Relaxed surfaces of BGaBeO4 (R3)

Miller indices refer to the conventional cell with roughly a = 12.5 Å, c = 8.3 Å. A slab's termination, or an adsorbate's site, needn't be the most stable one. Unless it was free, the lattice is the bulk crystal's, which may come from another functional.

A (11-20) slab (12 B, 12 Be, 12 Ga and 48 O atoms), relaxed in r2SCAN with the first 36 atoms held:
84
Lattice="7.7296 0 0 2.9652 7.7439 0 0 0 25.3191" pbc="T T F"
Ga 6.82 4.063 10.61
B 7.792 6.649 10.641
Be 5.914 1.431 10.712
Be 5.195 7.626 10.855
Ga 3.186 2.495 10.989
B 4.208 5.062 10.988
O 4.029 6.505 11.176
O 6.619 7.094 11.425
O 1.852 1.345 11.469
O 3.022 4.282 11.468
O 7.215 1.165 11.622
O 8.242 3.383 11.594
O 8.801 6.093 11.602
O 4.748 1.891 11.743
O 5.426 4.591 11.682
B 8.372 1.956 12.047
Be 9.211 4.584 12.098
Ga 10.272 7.132 12.055
B 4.797 1.876 13.221
Be 5.671 4.484 13.284
Ga 6.792 7.034 13.252
O 0.815 1.911 13.519
O 5.161 0.503 13.699
O 3.431 2.23 13.729
O 5.728 2.895 13.719
O 9.277 4.59 13.724
O 7.016 5.288 13.735
O 2.83 7.059 13.859
O 4.4 5.203 13.963
O 5.217 7.501 14.12
Be 2.148 1.369 14.281
Ga 3.132 3.947 14.371
B 4.096 6.553 14.442
B 8.162 4.996 14.613
Ga 7.211 2.385 14.676
Be 9.261 7.525 14.724
O 6.342 5.828 7.204
Be 0.328 0.545 7.449
O 3.885 0.781 7.422
O 1.628 1.35 7.397
O 2.789 4.427 7.425
B 2.427 5.746 7.458
O 8.853 6.118 7.543
O 3.408 6.719 7.482
O 5.273 3.196 7.631
O 6.763 1.272 7.678
Ga 1.626 3.096 7.984
O 7.652 3.607 7.96
Be 7.481 5.227 7.959
Ga 5.377 0.111 8.077
B 2.763 0.814 8.121
B 6.406 2.696 8.178
Ga 5.054 6.072 8.323
Be 4.101 3.629 8.459
O 3.022 2.599 9.152
O 5.351 7.729 9.199
O 4.409 4.828 9.526
O 6.307 2.572 9.675
O 7.412 5.561 9.707
O 5.438 0.043 9.935
O 8.534 6.222 15.38
O 7.74 3.926 15.519
O 6.787 0.944 15.744
O 3.92 6.491 15.891
O 1.996 1.642 15.96
O 3.264 3.825 16.238
Ga 1.2 0.234 16.941
B 2.253 2.686 16.993
Be 3.434 5.401 16.977
B 6.56 1.187 17.244
Be 7.631 3.722 17.162
Ga 8.676 6.314 17.272
O 6.333 2.664 17.357
Ga 4.679 3.288 17.469
O 5.312 0.392 17.576
O 1.244 3.241 17.647
Be 3.856 0.665 17.843
O 7.18 5.284 17.757
B 5.951 5.856 17.824
O 5.777 7.242 17.816
O 3.369 2.116 17.921
O 4.842 5.063 17.868
O 7.642 0.791 18.007
O 2.43 5.798 17.976

A (01-12) slab (18 B, 18 Be, 18 Ga and 72 O atoms), relaxed in r2SCAN with the first 47 atoms held:
126
Lattice="7.7296 0 0 0 12.5028 0 0 0 25.6353" pbc="T T F"
O 2.614 12.352 10.667
B 5.38 2.563 10.842
O 1.398 2.266 10.876
B 1.226 3.738 10.921
O 5.331 4.041 10.856
O 4.014 2.055 11.196
O 4.036 10.434 11.187
O 3.787 6.648 11.318
Ga 0.064 1.108 11.351
Ga 3.769 4.796 11.461
O 6.85 6.138 11.58
B 7.061 7.594 11.647
O 6.994 10.86 11.599
B 3.027 11.395 11.743
O 6.311 2.065 11.861
Ga 2.028 8.784 12.127
O 5.795 8.177 12.152
Ga 5.508 9.981 12.226
O 1.854 10.611 12.188
O 1.095 4.19 12.349
Be 4.497 7.312 12.619
O 0.453 7.915 12.595
Be 0.43 11.18 12.72
O 0.633 0.267 12.875
Ga 3.715 1.414 12.913
O 3.653 12.081 12.878
Ga 7.403 5.175 13.029
O 3.605 4.316 13.247
O 3.362 8.337 13.341
Be 6.254 2.501 13.45
Be 2.065 3.687 13.55
O 2.13 2.06 13.556
O 6.009 4.102 13.557
O 4.979 6.265 13.786
B 1.015 1.171 13.962
B 4.791 4.797 14.027
O 5.416 10.414 14.003
O 4.983 1.821 14.169
Be 0.349 7.755 14.207
O 0.053 10.567 14.183
O 7.599 2.049 14.254
Be 4.115 11.324 14.269
O 0.231 6.101 14.539
O 6.746 8.517 14.748
B 2.998 8.814 14.714
O 2.949 10.293 14.728
B 6.573 9.989 14.793
O 6.899 10.218 6.961
B 7.181 8.949 7.318
O 6.344 3.943 7.425
O 6.288 7.935 7.354
O 5.61 0.557 7.668
O 1.622 12.443 7.715
O 1.512 4.962 7.762
Ga 5.526 11.191 7.809
O 0.803 8.516 7.863
Ga 1.474 6.801 7.995
B 1.615 1.205 8.107
O 0.427 1.923 8.11
Ga 4.531 2.105 8.191
O 4.154 4.094 8.155
B 5.438 4.627 8.161
Ga 0.205 3.757 8.294
O 3.796 10.64 8.451
O 2.781 1.78 8.694
Be 6.765 1.032 8.772
Be 2.827 4.857 8.831
O 5.871 5.65 9.017
O 3.021 6.507 8.952
Ga 5.934 7.504 9.075
Ga 2.207 11.372 9.072
O 5.799 2.129 9.511
O 6.036 10.518 9.475
Be 0.833 8.846 9.614
O 4.435 8.314 9.659
Be 4.498 9.95 9.739
O 0.722 10.403 9.654
O 7.35 0.035 9.879
O 0.081 4.153 10.095
B 3.357 7.424 10.093
O 7.328 8.004 10.218
B 7.193 11.065 10.167
O 2.444 4.311 10.278
O 2.178 8.262 10.341
Be 2.736 1.498 10.432
Be 6.514 5.016 10.478
O 1.702 4.251 14.988
O 1.623 8.313 15.04
O 1.435 0.391 15.128
Ga 5.371 7.354 15.2
Ga 1.396 11.1 15.286
B 4.766 1.304 15.541
O 4.582 4.614 15.467
O 4.575 12.319 15.452
B 0.684 5.12 15.602
O 3.933 8.336 15.701
O 7.256 4.367 16.03
O 3.53 1.828 16.061
Ga 7.464 2.53 16.091
O 6.437 10.391 16.234
Ga 2.861 3.518 16.28
Be 2.179 1.052 16.527
O 5.858 1.691 16.472
Be 5.856 4.945 16.598
O 1.33 5.839 16.707
O 6.115 6.621 16.695
Ga 1.374 7.68 16.781
O 1.325 2.325 16.914
O 1.227 10.339 17.037
Ga 4.987 11.419 17.059
Be 7.496 9.817 17.206
O 2.499 12.285 17.424
Be 3.882 8.541 17.521
B 2.447 10.977 17.495
B 6.275 7.698 17.568
O 7.565 8.308 17.615
O 3.563 10.181 17.609
Be 2.621 5.847 17.675
O 3.228 4.443 17.894
O 2.807 7.41 17.886
Be 5.289 1.395 18.035
O 5.592 4.536 18.063
O 5.3 8.379 18.107
B 4.505 3.813 18.313
O 5.506 12.444 18.378
O 4.505 2.533 18.684

A (01-12) slab (18 B, 18 Be, 18 Ga and 72 O atoms), relaxed in r2SCAN with the first 47 atoms held:
126
Lattice="7.7296 0 0 0 12.5028 0 0 0 25.6353" pbc="T T F"
O 2.614 12.352 10.667
B 5.38 2.563 10.842
O 1.398 2.266 10.876
B 1.226 3.738 10.921
O 5.331 4.041 10.856
O 4.014 2.055 11.196
O 4.036 10.434 11.187
O 3.787 6.648 11.318
Ga 0.064 1.108 11.351
Ga 3.769 4.796 11.461
O 6.85 6.138 11.58
B 7.061 7.594 11.647
O 6.994 10.86 11.599
B 3.027 11.395 11.743
O 6.311 2.065 11.861
Ga 2.028 8.784 12.127
O 5.795 8.177 12.152
Ga 5.508 9.981 12.226
O 1.854 10.611 12.188
O 1.095 4.19 12.349
Be 4.497 7.312 12.619
O 0.453 7.915 12.595
Be 0.43 11.18 12.72
O 0.633 0.267 12.875
Ga 3.715 1.414 12.913
O 3.653 12.081 12.878
Ga 7.403 5.175 13.029
O 3.605 4.316 13.247
O 3.362 8.337 13.341
Be 6.254 2.501 13.45
Be 2.065 3.687 13.55
O 2.13 2.06 13.556
O 6.009 4.102 13.557
O 4.979 6.265 13.786
B 1.015 1.171 13.962
B 4.791 4.797 14.027
O 5.416 10.414 14.003
O 4.983 1.821 14.169
Be 0.349 7.755 14.207
O 0.053 10.567 14.183
O 7.599 2.049 14.254
Be 4.115 11.324 14.269
O 0.231 6.101 14.539
O 6.746 8.517 14.748
B 2.998 8.814 14.714
O 2.949 10.293 14.728
B 6.573 9.989 14.793
O 6.898 10.234 6.96
B 7.183 8.964 7.322
O 6.348 3.94 7.428
O 6.282 7.956 7.355
O 5.607 0.563 7.669
O 1.621 12.442 7.716
O 1.531 4.944 7.758
Ga 5.524 11.196 7.809
Ga 1.531 6.814 7.887
O 0.797 8.531 7.869
B 1.614 1.204 8.108
O 0.427 1.922 8.115
Ga 4.531 2.109 8.197
O 4.16 4.09 8.161
B 5.443 4.625 8.163
Ga 0.215 3.762 8.291
O 3.795 10.642 8.452
O 2.782 1.777 8.695
Be 6.768 1.034 8.772
Be 2.822 4.861 8.832
O 3.021 6.508 8.949
O 5.874 5.651 9.016
Ga 5.94 7.506 9.073
Ga 2.204 11.368 9.071
O 5.799 2.128 9.515
O 6.035 10.522 9.475
Be 0.834 8.834 9.606
O 4.438 8.313 9.658
Be 4.499 9.947 9.737
O 0.722 10.4 9.658
O 7.352 0.035 9.88
O 0.081 4.151 10.096
B 3.355 7.425 10.087
O 7.324 8.009 10.225
B 7.194 11.063 10.165
O 2.445 4.31 10.281
O 2.181 8.265 10.344
Be 2.736 1.497 10.429
Be 6.515 5.017 10.474
O 1.7 4.251 14.989
O 1.623 8.314 15.043
O 1.435 0.392 15.132
Ga 5.37 7.356 15.196
Ga 1.396 11.101 15.281
B 4.768 1.305 15.538
O 4.581 4.613 15.47
O 4.576 12.321 15.453
B 0.683 5.122 15.601
O 3.933 8.336 15.704
O 7.256 4.368 16.033
O 3.535 1.829 16.067
Ga 7.471 2.531 16.086
O 6.437 10.392 16.236
Ga 2.868 3.522 16.272
Be 2.181 1.054 16.528
O 5.863 1.691 16.471
Be 5.857 4.949 16.595
O 1.329 5.838 16.708
O 6.114 6.623 16.693
Ga 1.374 7.68 16.78
O 1.329 2.329 16.915
O 1.226 10.346 17.038
Ga 4.984 11.415 17.055
Be 7.499 9.818 17.204
O 2.504 12.289 17.43
Be 3.882 8.54 17.515
B 2.447 10.982 17.496
B 6.275 7.7 17.566
O 7.566 8.309 17.614
O 3.562 10.183 17.608
Be 2.619 5.849 17.676
O 3.228 4.443 17.897
O 2.808 7.41 17.887
Be 5.293 1.402 18.025
O 5.589 4.549 18.068
O 5.3 8.381 18.105
B 4.502 3.823 18.313
O 5.506 12.448 18.371
O 4.52 2.542 18.685

A (0001) slab (24 B, 24 Be, 24 Ga and 96 O atoms), relaxed in r2SCAN with the first 78 atoms held:
168
Lattice="12.5028 0 0 6.2514 10.8277 0 0 0 24.0018" pbc="T T F"
O 4.587 2.19 9.767
O 8.312 2.878 9.767
O 5.854 5.76 9.767
Be 10.002 0.083 9.876
Ga 7.328 1.307 9.894
Be 1.322 2.124 9.876
O 14.395 3.644 9.888
Ga 3.719 3.828 9.894
B 13.611 4.899 9.892
Ga 7.707 5.693 9.894
O 8.462 7.367 9.888
B 9.94 7.419 9.892
Be 7.43 8.62 9.876
B 13.958 9.338 9.892
O 14.652 10.644 9.888
O 12.235 2.258 10.093
O 16.933 9.467 10.093
O 8.34 9.931 10.093
O 10.454 1.052 11.108
O 1.936 1.249 11.108
O 6.365 8.527 11.108
Be 4.748 1.516 11.236
B 11.332 2.226 11.245
Be 8.816 3.354 11.236
Ga 11.089 5.123 11.23
O 12.925 5.077 11.176
Be 5.19 5.958 11.236
Ga 15.025 7.042 11.23
O 10.438 7.924 11.176
O 14.146 8.654 11.176
B 17.412 8.7 11.245
Ga 11.394 9.491 11.23
B 8.765 10.729 11.245
O 3.985 0.078 11.265
O 10.443 3.413 11.265
O 4.326 7.337 11.265
O 6.402 1.288 11.504
O 4.166 4.64 11.504
O 8.187 4.9 11.504
O 12.106 2.151 12.531
O 4.196 2.406 12.498
O 8.321 2.431 12.498
O 6.237 5.991 12.498
O 17.09 9.409 12.531
O 8.312 10.096 12.531
Be 13.681 5.011 12.64
Be 10.002 7.302 12.64
Be 13.825 9.343 12.64
O 8.143 0.035 12.652
Ga 9.971 0.219 12.658
B 7.36 1.29 12.656
Ga 1.456 2.083 12.658
O 2.21 3.758 12.652
B 3.688 3.809 12.656
B 7.706 5.729 12.656
O 8.401 7.035 12.652
Ga 7.328 8.525 12.658
O 10.681 5.858 12.857
O 14.592 6.321 12.857
O 12.235 9.476 12.857
O 6.673 1.468 13.941
O 4.186 4.314 13.941
O 12.616 4.918 13.872
O 7.895 5.045 13.941
O 10.454 8.27 13.872
O 14.438 8.467 13.872
Ga 4.838 1.513 13.994
Be 11.442 2.349 14
Ga 8.773 3.433 13.994
O 10.578 3.728 14.029
B 11.16 5.091 14.009
Ga 5.143 5.881 13.994
B 15.016 7.12 14.009
O 16.488 7.296 14.029
Be 17.251 8.735 14
B 11.332 9.445 14.009
Be 8.816 10.572 14
O 10.443 10.631 14.029
O 14.504 3.705 7.003
O 11.33 5.883 7.011
O 14.246 6.871 7.011
O 8.46 7.242 7.003
O 11.932 8.902 7.011
O 14.545 10.708 7.003
O 12.447 2.565 7.065
O 16.561 9.497 7.065
O 8.501 9.594 7.065
Ga 13.225 5.362 7.159
Ga 10.533 7.521 7.159
Ga 13.75 8.773 7.159
Be 7.581 1.373 7.324
O 4.293 2.245 7.336
O 8.412 2.596 7.336
Be 3.65 3.576 7.324
Be 7.523 5.879 7.324
O 6.049 5.987 7.336
B 13.743 2.591 7.412
B 7.875 8.458 7.412
B 15.89 10.606 7.412
O 10.268 0.663 8.342
O 6.366 1.309 8.303
O 1.692 1.604 8.342
O 4.202 4.66 8.303
O 8.187 4.859 8.303
O 6.795 8.561 8.342
O 4.356 0.113 8.436
B 4.881 1.528 8.376
Ga 11.279 2.246 8.437
B 8.739 3.463 8.376
O 10.227 3.716 8.436
B 5.134 5.836 8.376
O 4.171 6.999 8.436
Ga 17.421 8.644 8.437
Ga 8.809 10.765 8.437
Be 11.007 5.106 8.49
Be 15.08 6.979 8.49
Be 11.422 9.57 8.49
O 12.633 4.866 8.819
O 10.4 8.282 8.819
O 14.475 8.508 8.819
O 10.444 6.018 9.725
O 14.572 6.036 9.725
O 12.492 9.602 9.725
O 10.377 1.139 14.212
O 2.049 1.272 14.212
O 6.328 8.417 14.212
O 12.569 2.27 15.136
O 8.185 9.635 15.136
O 16.755 9.75 15.136
O 10.76 5.827 15.332
O 14.579 6.405 15.332
O 12.17 9.424 15.332
B 10.051 0.337 15.43
B 1.518 1.955 15.43
B 7.186 8.536 15.43
O 8.557 0.251 15.509
Be 7.494 1.436 15.545
O 2.19 3.292 15.509
Be 3.748 3.62 15.545
Ga 13.599 4.746 15.455
Be 7.512 5.772 15.545
O 8.007 7.285 15.509
Ga 9.813 7.506 15.455
Ga 14.096 9.404 15.455
O 4.508 2.195 15.67
O 8.347 2.806 15.67
O 5.899 5.826 15.67
B 5.145 1.306 16.544
B 8.799 3.803 16.544
Be 11.022 4.872 16.547
B 4.81 5.719 16.544
Be 15.275 7.109 16.547
Be 11.211 9.674 16.547
Ga 11.512 2.417 16.636
Ga 17.157 8.761 16.636
Ga 8.84 10.478 16.636
O 10.647 0.825 16.65
O 1.642 1.195 16.65
O 6.448 1.237 16.677
O 4.099 4.625 16.677
O 8.208 4.966 16.677
O 6.465 8.808 16.65
O 12.413 4.34 16.824
O 15.04 8.58 16.824
O 10.055 8.735 16.824
O 4.379 0.231 17.039
O 10.113 3.677 17.039
O 4.262 6.92 17.039

A (02-21) slab (18 B, 18 Be, 18 Ga and 72 O atoms), relaxed in r2SCAN with the first 48 atoms held:
126
Lattice="9.0921 0 0 -0.4957 9.0786 0 0 0 27.4898" pbc="T T F"
O 6.304 5.149 11.223
B 8.176 7.473 11.221
Ga -0.113 3.594 11.303
O 6.816 8.099 11.285
O 0.881 2.038 11.503
O 1.067 4.994 11.453
Be 3.773 3.414 11.813
Ga 1.72 8.507 11.825
O 5.367 0.689 12.029
O 4.529 7.158 12.4
Be 5.606 8.378 12.433
B 6.371 4.426 12.495
O 8.556 6.854 12.496
O 5.217 3.513 12.565
O 7.655 3.653 12.605
Be 0.847 5.986 12.719
O 2.126 6.965 12.727
B 1.58 2.034 12.829
O 2.573 3.129 12.869
O 2.219 0.743 13.108
Ga 5.497 1.922 13.414
B 3.435 6.97 13.382
O 6.242 5.35 13.647
O 0.578 2.283 13.917
Ga 7.345 6.791 13.875
O 6.348 8.358 13.897
Be 8.17 2.944 13.972
O 0.827 5.16 14.126
O 3.655 5.695 14.149
O 7.105 1.675 14.31
Ga 2.431 4.303 14.275
O 3.489 8.128 14.291
Be 3.161 0.451 14.429
O 4.164 1.706 14.659
Be 5.083 5.258 14.786
B 7.148 0.315 14.939
O 8.141 4.022 15.192
B -0.022 5.168 15.33
O 5.143 3.758 15.449
O 8.345 6.44 15.368
O 8.471 0.007 15.491
Ga 0.692 1.291 15.483
O 2.253 0.375 15.756
B 4.126 2.699 15.754
O 2.766 3.325 15.818
Ga 4.433 7.899 15.836
O 6.108 0.22 15.987
O 5.427 6.343 16.036
O 4.907 5.809 7.094
Be 8.076 7.08 7.626
O 8.919 2.789 7.681
Ga 5.371 4.118 7.679
O -0.233 5.671 7.737
O 6.574 2.439 7.897
O 6.607 7.529 7.978
O 0.137 8.187 8.038
O 4.171 2.749 8.096
O 2.498 8.398 8.137
B 5.585 6.419 8.204
B 7.92 2.161 8.29
B 1.301 8.956 8.305
Be -0.044 4.151 8.378
Be 5.33 1.809 8.517
O 6.244 5.272 8.821
O 1.611 1.079 9.013
Ga 0.638 6.618 9.044
O 8.104 1.124 9.292
Ga 2.734 2.553 9.27
O 1.752 4.093 9.35
O 4.728 7.071 9.345
Be 3.223 7.751 9.362
Ga 6.4 8.695 9.517
O 5.409 0.75 9.591
O 8.19 3.972 9.743
O 2.2 6.433 9.87
Be 7.279 5.208 9.984
O 8.206 6.562 10.124
Be 0.434 0.938 10.185
B 2.135 5.038 10.429
O 3.111 8.778 10.659
B 4.517 0.834 10.81
O 3.798 2.118 10.775
Ga 4.747 6.063 10.941
O 0.112 8.555 10.902
O 3.463 4.735 10.951
Ga 6.761 3.737 16.345
Be 8.302 7.712 16.354
O 0.838 5.008 16.58
O 0.431 2.374 16.925
Be 1.539 3.565 16.936
O 4.466 2.094 17.038
B 1.885 8.751 17.022
O 0.668 7.839 17.14
Be 5.866 1.265 17.241
O 3.126 7.967 17.168
O 7.151 2.211 17.265
B 6.111 6.316 17.37
O 7.143 7.407 17.419
O 6.764 5.027 17.615
B 8.455 2.122 17.928
Ga 1.055 6.253 17.972
O 2.208 0.573 18.166
O 2.138 3.522 18.423
O 5.139 6.613 18.426
Ga 3.269 2.096 18.475
O 8.645 0.795 18.567
O 5.836 0.537 18.682
Be 3.677 7.33 18.663
Be 0.904 0.032 18.826
Ga 6.802 8.569 18.818
O 8.482 3.206 18.951
Be 7.438 4.501 19.03
O 2.555 6.177 19.053
O -0.311 5.712 19.256
B 4.722 0.441 19.615
Ga 0.846 3.956 19.705
O 0.283 7.917 19.779
O 4.158 1.634 19.948
B 8.442 6.97 19.857
O 3.808 8.3 19.883
Ga 5.549 5.905 20.169
O 7.12 7.305 20.193
O 6.607 4.528 20.262
B 2.777 5.578 20.352
O 1.799 4.79 20.924
O 3.948 5.758 20.963
